Relaxed structures from a DFT study of W at the Σ5 (310)[001] symmetric tilt grain boundary in fcc Cu

They can include metastable forms and reference structures, such as a clean host or a free molecule. Learned potentials proposed many of the starting structures, and made any amorphous part.

A slab (Cu159W, net moment 2.3 μB), relaxed in r2SCAN with the first 24 atoms held:
160
Lattice="7.1513 5.6536 0 -7.1513 5.6536 0 0 0 35.08" pbc="T T F"
Cu -0.896 1.426 16.55
Cu -4.472 7.081 16.55
Cu -0.896 7.08 16.55
Cu 2.679 7.08 16.55
Cu -2.684 3.153 16.962
Cu 0.891 3.153 16.962
Cu -2.684 8.807 16.962
Cu 0.891 8.807 16.962
Cu 0.891 0.918 18.105
Cu -4.472 4.739 18.09
Cu -0.896 4.739 18.09
Cu 2.679 4.74 18.09
Cu -2.684 6.572 18.105
Cu 0.891 6.572 18.105
Cu 4.467 6.572 18.105
Cu -0.896 10.393 18.09
Cu -2.684 3.146 19.253
Cu 0.891 3.147 19.253
Cu -2.684 8.8 19.253
Cu 0.891 8.8 19.253
Cu -0.896 1.416 19.671
Cu -4.472 7.071 19.671
Cu -0.896 7.07 19.671
Cu 2.679 7.07 19.671
Cu -4.491 4.843 6.438
Cu -0.872 4.844 6.44
Cu 2.647 4.873 6.481
Cu -0.857 10.525 6.48
W -2.683 6.603 6.899
Cu 0.921 0.878 6.969
Cu 0.87 6.533 6.971
Cu 4.471 6.505 6.994
Cu -0.891 2.547 7.468
Cu 2.612 2.6 7.465
Cu 2.683 8.2 7.467
Cu -0.825 8.252 7.464
Cu -2.681 4.226 7.969
Cu 4.471 4.193 7.962
Cu 0.866 4.251 8.033
Cu 0.924 9.903 8.032
Cu -4.465 5.986 8.643
Cu -0.897 5.988 8.643
Cu 2.68 5.975 8.622
Cu 6.262 5.973 8.621
Cu 0.881 2.024 9.194
Cu -2.683 7.694 9.21
Cu 0.907 7.679 9.195
Cu 4.473 7.668 9.187
Cu -4.461 3.7 9.746
Cu -0.902 3.703 9.746
Cu 2.679 3.716 9.755
Cu -0.89 9.367 9.754
Cu -6.26 5.39 10.317
Cu -2.682 5.39 10.301
Cu 0.898 5.392 10.317
Cu 4.471 5.381 10.298
Cu -0.896 1.43 10.882
Cu -4.476 7.096 10.891
Cu -0.888 7.095 10.89
Cu 2.688 7.082 10.882
Cu -2.681 3.13 11.45
Cu 0.888 3.136 11.455
Cu -2.682 8.787 11.468
Cu 0.9 8.787 11.454
Cu -4.466 4.828 12.013
Cu -0.898 4.83 12.013
Cu 2.687 4.826 12.022
Cu -0.899 10.479 12.021
Cu 0.893 0.863 12.577
Cu -2.682 6.517 12.575
Cu 0.895 6.517 12.578
Cu 4.47 6.514 12.577
Cu -0.897 2.564 13.144
Cu 2.678 2.565 13.147
Cu -0.891 8.22 13.147
Cu 2.684 8.216 13.144
Cu -2.683 4.262 13.718
Cu 0.889 4.263 13.719
Cu 4.468 4.262 13.73
Cu 0.896 9.916 13.718
Cu -4.47 5.955 14.283
Cu -0.897 5.955 14.283
Cu 2.679 5.954 14.284
Cu 6.257 5.953 14.283
Cu 0.891 1.977 14.824
Cu -2.684 7.631 14.823
Cu 0.893 7.631 14.823
Cu 4.468 7.63 14.824
Cu -4.471 3.718 15.403
Cu -0.898 3.718 15.403
Cu 2.678 3.718 15.405
Cu -0.894 9.371 15.406
Cu -6.259 5.379 16.007
Cu -2.684 5.38 16.006
Cu 0.891 5.379 16.007
Cu 4.468 5.38 16.008
Cu -6.26 5.373 20.199
Cu -2.685 5.373 20.199
Cu 0.891 5.373 20.2
Cu 4.467 5.373 20.2
Cu -4.472 3.713 20.801
Cu -0.897 3.713 20.801
Cu 2.679 3.714 20.801
Cu -0.897 9.367 20.802
Cu 0.892 1.97 21.392
Cu -2.683 7.623 21.393
Cu 0.892 7.624 21.393
Cu 4.468 7.623 21.392
Cu -4.47 5.945 21.932
Cu -0.895 5.945 21.932
Cu 2.681 5.945 21.932
Cu 6.257 5.945 21.932
Cu -2.682 4.256 22.488
Cu 0.894 4.256 22.488
Cu 4.469 4.256 22.489
Cu 0.894 9.909 22.487
Cu -0.894 2.56 23.067
Cu 2.682 2.56 23.066
Cu -0.894 8.214 23.067
Cu 2.682 8.214 23.066
Cu 0.894 0.86 23.637
Cu -2.682 6.513 23.637
Cu 0.893 6.513 23.637
Cu 4.469 6.513 23.637
Cu -4.471 4.822 24.196
Cu -0.895 4.822 24.196
Cu 2.681 4.822 24.195
Cu -0.894 10.476 24.195
Cu -2.682 3.127 24.762
Cu 0.893 3.128 24.762
Cu -2.682 8.781 24.762
Cu 0.894 8.781 24.762
Cu -0.894 1.441 25.332
Cu -4.469 7.095 25.332
Cu -0.894 7.095 25.333
Cu 2.682 7.095 25.332
Cu -6.257 5.413 25.892
Cu -2.682 5.412 25.892
Cu 0.894 5.413 25.892
Cu 4.47 5.412 25.892
Cu -4.468 3.712 26.442
Cu -0.892 3.713 26.442
Cu 2.683 3.713 26.442
Cu -0.892 9.367 26.442
Cu 0.896 1.958 27.066
Cu -2.679 7.612 27.067
Cu 0.896 7.612 27.067
Cu 4.472 7.612 27.067
Cu -4.468 5.945 27.606
Cu -0.893 5.945 27.607
Cu 2.684 5.945 27.606
Cu 6.259 5.945 27.606
Cu -2.679 4.257 28.079
Cu 0.896 4.257 28.079
Cu 4.472 4.257 28.079
Cu 0.896 9.91 28.079
Cu -0.892 2.604 28.581
Cu 2.684 2.604 28.58
Cu -0.892 8.258 28.58
Cu 2.684 8.258 28.581
